Relaxed structures: P63/mmc Al5C3N(0001) on I41/a NbO2(100)

8 cells of Al5C3N(0001) on 1 of NbO2(100), with [1-100] along [001]; the film is strained by +4.0% and +3.0% in the plane and −1.4% along its normal. The learned potential PET-MAD placed the film on the substrate, for up to three pairs of terminations. DFT then relaxed up to 6 Å on each side of the interface, with the rest of the substrate held and the rest of the film rigid, and the same atoms of each slab alone.

The interface (80 Al, 48 C, 16 N, 64 Nb and 128 O atoms), relaxed in r2SCAN+rVV10:
336
Lattice="5.9858 0 0 0 13.6852 0 0 0 60.48" pbc="T T F"
O 2.247 1.688 6.84
O 5.225 1.68 6.814
O 2.239 8.528 6.84
O 5.245 8.522 6.814
O 3.688 3.659 7.929
O 3.689 6.521 7.884
O 0.803 10.501 7.928
O 0.797 13.363 7.88
Nb 3.747 1.511 8.027
Nb 0.73 1.835 7.972
O 0.775 3.794 8.024
O 0.794 6.401 7.979
Nb 0.737 8.352 8.024
Nb 3.754 8.677 7.974
O 3.709 10.637 8.021
O 3.689 13.244 7.982
Nb 5.046 5.095 8.334
Nb 5.429 11.939 8.326
Nb 2.394 5.099 8.503
Nb 2.096 11.942 8.506
O 2.241 1.684 9.442
O 5.243 1.673 9.429
O 2.243 8.525 9.443
O 5.228 8.515 9.428
O 5.508 5.253 10.12
O 4.971 12.094 10.114
O 2.179 5.16 10.318
O 2.309 12 10.32
O 0.789 0.217 11.505
O 3.704 0.452 11.535
Nb 2.046 1.789 11.479
O 3.749 3.117 11.465
O 0.727 3.298 11.532
Nb 3.945 5.079 11.53
O 3.696 7.058 11.508
O 0.78 7.298 11.539
Nb 2.44 8.63 11.477
O 0.732 9.96 11.464
O 3.75 10.142 11.531
Nb 0.543 11.921 11.53
Nb 5.366 1.757 11.7
Nb 0.636 5.369 11.731
Nb 5.105 8.603 11.702
Nb 3.858 12.209 11.725
O 2.236 5.128 12.964
O 2.253 11.971 12.964
O 5.288 5.133 13.121
O 5.187 11.976 13.121
O 2.295 1.71 13.47
O 2.194 8.552 13.47
O 5.229 1.714 13.627
O 5.246 8.557 13.627
Nb 2.424 5.131 14.875
Nb 2.066 11.974 14.875
Nb 3.587 1.562 15.001
Nb 0.927 1.842 15.006
O 3.792 3.596 15.008
O 0.74 3.753 15.003
O 0.733 6.486 15
O 3.807 6.674 15.012
Nb 0.902 8.405 15.001
Nb 3.562 8.685 15.006
O 0.698 10.439 15.008
O 3.749 10.595 15.003
O 3.756 13.328 15
O 0.683 13.516 15.012
Nb 5.084 5.126 15.155
Nb 5.391 11.969 15.155
O 5.222 1.717 16.36
O 5.253 8.56 16.36
O 2.31 1.705 16.548
O 2.179 8.548 16.548
O 2.179 5.137 16.886
O 2.31 11.98 16.886
O 5.253 5.126 17.074
O 5.222 11.968 17.074
Nb 5.391 1.716 18.279
Nb 5.084 8.559 18.279
O 0.683 0.169 18.422
O 3.756 0.357 18.434
O 3.749 3.09 18.431
O 0.698 3.247 18.427
Nb 3.562 5.001 18.428
Nb 0.902 5.28 18.433
O 3.807 7.011 18.422
O 0.733 7.2 18.434
O 0.74 9.933 18.431
O 3.792 10.089 18.427
Nb 0.927 11.843 18.428
Nb 3.587 12.123 18.433
Nb 2.066 1.711 18.559
Nb 2.424 8.554 18.559
O 5.246 5.128 19.807
O 5.229 11.971 19.807
O 2.194 5.133 19.964
O 2.295 11.976 19.964
O 5.187 1.71 20.313
O 5.288 8.552 20.313
O 2.253 1.714 20.47
O 2.236 8.557 20.47
Nb 5.059 5.131 21.718
Nb 5.416 11.974 21.718
Nb 3.895 1.562 21.843
Nb 0.569 1.842 21.848
O 0.756 3.753 21.845
O 0.763 6.486 21.843
Nb 0.595 8.405 21.843
Nb 3.92 8.685 21.848
O 3.733 10.595 21.845
O 3.726 13.328 21.843
O 3.69 3.596 21.85
O 3.676 6.674 21.855
O 0.799 10.439 21.85
O 0.814 13.516 21.855
Nb 2.398 5.126 21.997
Nb 2.091 11.969 21.997
O 2.26 1.717 23.203
O 2.229 8.56 23.203
O 5.172 1.705 23.391
O 5.303 8.548 23.391
O 5.303 5.137 23.729
O 5.172 11.98 23.729
O 2.229 5.126 23.917
O 2.26 11.968 23.917
Nb 2.091 1.716 25.122
Nb 2.398 8.559 25.122
O 0.814 0.169 25.265
O 3.726 0.357 25.277
O 3.733 3.09 25.274
O 0.799 3.247 25.269
Nb 3.92 5.001 25.271
Nb 0.595 5.28 25.276
O 3.676 7.011 25.265
O 0.763 7.2 25.277
O 0.756 9.933 25.274
O 3.69 10.089 25.269
Nb 0.569 11.843 25.271
Nb 3.895 12.123 25.276
Nb 5.416 1.711 25.402
Nb 5.059 8.554 25.402
O 2.236 5.128 26.65
O 2.253 11.971 26.65
O 5.288 5.133 26.806
O 5.187 11.976 26.806
O 2.295 1.71 27.156
O 2.194 8.552 27.156
O 5.229 1.714 27.312
O 5.246 8.557 27.312
Nb 2.33 5.139 28.564
Nb 3.56 8.72 28.633
Nb 3.588 1.558 28.673
Nb 0.928 1.831 28.655
O 3.714 3.613 28.711
O 3.74 6.666 28.697
Nb 0.916 8.449 28.684
O 0.683 10.377 28.716
O 3.775 10.603 28.672
Nb 2.085 11.97 28.664
O 3.763 13.349 28.724
O 0.7 13.576 28.707
O 0.706 3.803 28.777
Nb 5.002 5.131 28.771
Nb 5.441 11.981 28.81
O 0.69 6.459 28.866
O 5.246 1.82 30.034
O 5.176 8.569 30.024
O 2.271 1.725 30.221
O 2.292 8.511 30.222
O 2.473 11.87 30.728
O 2.35 5.125 30.812
O 5.02 5.101 30.8
O 5.025 11.945 30.771
Nb 0.757 11.833 31.721
O 0.652 0.193 31.833
Nb 0.695 5.295 31.78
Nb 5.381 1.747 31.89
Nb 5.117 8.564 31.862
O 0.826 3.25 32.005
O 0.712 7.259 32.047
Nb 2.055 1.676 32.134
O 0.821 9.888 32.052
O 3.831 0.378 32.192
Nb 2.473 8.489 32.161
O 3.873 7.023 32.299
O 3.687 3.005 32.366
O 3.731 10.001 32.37
Nb 3.713 12.094 32.376
Nb 3.637 4.956 32.574
O 2.035 12.358 33.24
O 5.396 4.96 33.303
O 1.96 5.487 33.329
O 5.357 11.823 33.274
N 3.256 8.026 35.044
N 3.283 1.137 35.097
N 0.368 2.837 35.135
N 3.407 4.526 35.089
Al 2.226 6.261 35.141
Al 5.341 11.471 35.125
Al 2.245 13.055 35.142
Al 5.401 4.629 35.154
N 0.326 9.713 35.17
N 3.353 11.39 35.207
N 0.307 6.392 35.282
N 0.319 13.208 35.268
Al 5.319 1.151 35.39
Al 2.342 2.845 35.357
Al 5.316 8.028 35.389
Al 2.302 9.743 35.37
Al 3.284 1.119 37.148
Al 3.375 4.603 37.109
Al 3.273 7.988 37.142
Al 0.321 2.895 37.156
Al 0.33 6.311 37.183
Al 0.296 9.76 37.167
Al 3.361 11.448 37.152
Al 0.337 13.136 37.184
C 2.329 2.884 37.423
C 5.331 4.593 37.447
C 2.331 6.273 37.425
C 2.303 9.717 37.444
C 5.279 1.189 37.456
C 5.261 8.035 37.458
C 5.319 11.447 37.479
C 2.317 13.121 37.465
Al 2.331 2.885 39.349
Al 2.333 6.284 39.349
Al 5.295 1.174 39.366
Al 5.319 4.588 39.361
Al 5.287 8.027 39.367
Al 2.317 9.726 39.358
Al 5.314 11.439 39.376
Al 2.321 13.129 39.368
C 3.304 1.169 40.349
C 0.311 2.879 40.349
C 3.304 4.59 40.349
C 0.311 6.301 40.349
C 3.304 8.011 40.349
C 0.311 9.722 40.349
C 3.304 11.433 40.349
C 0.311 13.143 40.349
Al 1.301 1.169 41.331
Al 4.294 2.88 41.331
Al 1.301 4.59 41.331
Al 4.294 6.301 41.331
Al 1.301 8.011 41.331
Al 4.294 9.722 41.331
Al 1.301 11.433 41.331
Al 4.294 13.143 41.331
C 1.309 1.169 43.247
C 4.302 2.88 43.247
C 1.309 4.59 43.247
C 4.302 6.301 43.247
C 1.309 8.012 43.247
C 4.302 9.722 43.247
C 1.309 11.433 43.247
C 4.302 13.144 43.247
Al 3.297 1.169 43.517
Al 0.304 2.88 43.517
Al 3.297 4.591 43.517
Al 0.304 6.301 43.517
Al 3.297 8.012 43.517
Al 0.304 9.723 43.517
Al 3.297 11.434 43.517
Al 0.304 13.144 43.517
Al 1.309 1.169 45.47
N 3.296 1.169 45.469
N 0.303 2.88 45.469
Al 4.302 2.879 45.47
Al 1.309 4.59 45.47
N 3.296 4.59 45.469
N 0.303 6.301 45.469
Al 4.302 6.301 45.47
Al 1.309 8.011 45.47
N 3.296 8.012 45.469
N 0.303 9.722 45.469
Al 4.302 9.722 45.47
Al 1.309 11.433 45.47
N 3.296 11.433 45.469
N 0.303 13.144 45.469
Al 4.302 13.143 45.47
Al 3.298 1.169 47.422
Al 0.305 2.88 47.422
Al 3.298 4.591 47.422
Al 0.305 6.301 47.422
Al 3.298 8.012 47.422
Al 0.305 9.723 47.422
Al 3.298 11.433 47.422
Al 0.305 13.144 47.422
C 1.31 1.169 47.692
C 4.303 2.88 47.692
C 1.31 4.59 47.692
C 4.303 6.301 47.692
C 1.31 8.012 47.692
C 4.303 9.722 47.692
C 1.31 11.433 47.692
C 4.303 13.144 47.692
Al 1.305 1.165 49.606
Al 4.298 2.875 49.606
Al 1.305 4.586 49.606
Al 4.298 6.297 49.606
Al 1.305 8.007 49.606
Al 4.298 9.718 49.606
Al 1.305 11.429 49.606
Al 4.298 13.139 49.606
C 3.31 1.166 50.58
C 0.317 2.877 50.58
C 3.31 4.587 50.58
C 0.317 6.298 50.58
C 3.31 8.009 50.58
C 0.317 9.719 50.58
C 3.31 11.43 50.58
C 0.317 13.141 50.58
Al 5.317 1.166 51.567
Al 2.324 2.876 51.567
Al 5.317 4.587 51.567
Al 2.324 6.298 51.567
Al 5.317 8.008 51.567
Al 2.324 9.719 51.567
Al 5.317 11.43 51.567
Al 2.324 13.14 51.567
C 5.309 1.166 53.508
C 2.316 2.877 53.508
C 5.309 4.588 53.508
C 2.316 6.298 53.508
C 5.309 8.009 53.508
C 2.316 9.72 53.508
C 5.309 11.43 53.508
C 2.316 13.141 53.508
Al 3.321 1.167 53.699
Al 0.328 2.877 53.699
Al 3.321 4.588 53.699
Al 0.328 6.298 53.699
Al 3.321 8.009 53.699
Al 0.328 9.72 53.699
Al 3.321 11.431 53.699
Al 0.328 13.141 53.699

The strained slab of P63/mmc Al5C3N(0001) alone (80 Al, 48 C and 16 N atoms), relaxed in r2SCAN+rVV10:
144
Lattice="5.9858 0 0 0 13.6852 0 0 0 32" pbc="T T F"
N 3.306 1.142 6.739
N 0.313 2.853 6.739
N 3.305 4.563 6.739
N 0.312 6.274 6.739
N 3.305 7.984 6.739
N 0.313 9.695 6.739
N 3.306 11.406 6.739
N 0.313 13.116 6.739
Al 5.297 1.142 6.878
Al 2.304 2.852 6.878
Al 5.296 4.563 6.878
Al 2.303 6.274 6.878
Al 5.296 7.985 6.878
Al 2.303 9.695 6.878
Al 5.296 11.406 6.878
Al 2.304 13.117 6.878
Al 3.306 1.142 8.726
Al 0.313 2.853 8.726
Al 3.305 4.563 8.726
Al 0.312 6.274 8.726
Al 3.305 7.984 8.726
Al 0.312 9.695 8.726
Al 3.305 11.406 8.726
Al 0.313 13.117 8.726
C 5.293 1.142 9.021
C 2.3 2.853 9.021
C 5.293 4.563 9.021
C 2.3 6.274 9.021
C 5.293 7.984 9.021
C 2.3 9.695 9.021
C 5.293 11.406 9.021
C 2.3 13.116 9.021
Al 5.298 1.143 10.932
Al 2.305 2.853 10.932
Al 5.298 4.564 10.932
Al 2.305 6.275 10.932
Al 5.298 7.985 10.932
Al 2.305 9.696 10.932
Al 5.298 11.407 10.932
Al 2.305 13.117 10.932
C 3.291 1.143 11.919
C 0.298 2.854 11.919
C 3.291 4.565 11.919
C 0.298 6.275 11.919
C 3.291 7.986 11.919
C 0.298 9.697 11.919
C 3.291 11.407 11.919
C 0.298 13.118 11.919
Al 1.289 1.143 12.901
Al 4.282 2.854 12.901
Al 1.289 4.565 12.901
Al 4.282 6.275 12.901
Al 1.289 7.986 12.901
Al 4.282 9.697 12.901
Al 1.289 11.407 12.901
Al 4.282 13.118 12.901
C 1.296 1.144 14.816
C 4.289 2.854 14.816
C 1.296 4.565 14.816
C 4.289 6.276 14.816
C 1.296 7.986 14.816
C 4.289 9.697 14.816
C 1.296 11.408 14.816
C 4.289 13.118 14.816
Al 3.285 1.144 15.087
Al 0.292 2.855 15.087
Al 3.285 4.565 15.087
Al 0.292 6.276 15.087
Al 3.285 7.987 15.087
Al 0.292 9.697 15.087
Al 3.285 11.408 15.087
Al 0.292 13.119 15.087
Al 1.296 1.143 17.04
N 3.284 1.144 17.038
N 0.291 2.854 17.038
Al 4.289 2.854 17.04
Al 1.296 4.565 17.04
N 3.284 4.565 17.038
N 0.291 6.276 17.038
Al 4.289 6.275 17.04
Al 1.296 7.986 17.04
N 3.284 7.986 17.038
N 0.291 9.697 17.038
Al 4.289 9.697 17.04
Al 1.296 11.407 17.04
N 3.284 11.408 17.038
N 0.291 13.118 17.038
Al 4.289 13.118 17.04
Al 3.285 1.144 18.991
Al 0.293 2.854 18.991
Al 3.285 4.565 18.991
Al 0.293 6.276 18.991
Al 3.285 7.987 18.991
Al 0.293 9.697 18.991
Al 3.285 11.408 18.991
Al 0.293 13.118 18.991
C 1.298 1.144 19.261
C 4.291 2.854 19.261
C 1.298 4.565 19.261
C 4.291 6.276 19.261
C 1.298 7.986 19.261
C 4.291 9.697 19.261
C 1.298 11.408 19.261
C 4.291 13.118 19.261
Al 1.292 1.139 21.175
Al 4.285 2.85 21.175
Al 1.292 4.56 21.175
Al 4.285 6.271 21.175
Al 1.292 7.982 21.175
Al 4.285 9.692 21.175
Al 1.292 11.403 21.175
Al 4.285 13.114 21.175
C 3.297 1.141 22.149
C 0.304 2.851 22.149
C 3.297 4.562 22.149
C 0.304 6.272 22.149
C 3.297 7.983 22.149
C 0.304 9.694 22.149
C 3.297 11.405 22.149
C 0.304 13.115 22.149
Al 5.304 1.14 23.137
Al 2.311 2.851 23.137
Al 5.304 4.561 23.137
Al 2.311 6.272 23.137
Al 5.304 7.983 23.137
Al 2.311 9.693 23.137
Al 5.304 11.404 23.137
Al 2.311 13.115 23.137
C 5.296 1.141 25.078
C 2.304 2.852 25.078
C 5.296 4.562 25.078
C 2.304 6.273 25.078
C 5.296 7.983 25.078
C 2.304 9.694 25.078
C 5.296 11.405 25.078
C 2.304 13.116 25.078
Al 3.308 1.141 25.269
Al 0.315 2.852 25.269
Al 3.308 4.562 25.269
Al 0.315 6.273 25.269
Al 3.308 7.984 25.269
Al 0.315 9.694 25.269
Al 3.308 11.405 25.269
Al 0.315 13.116 25.269
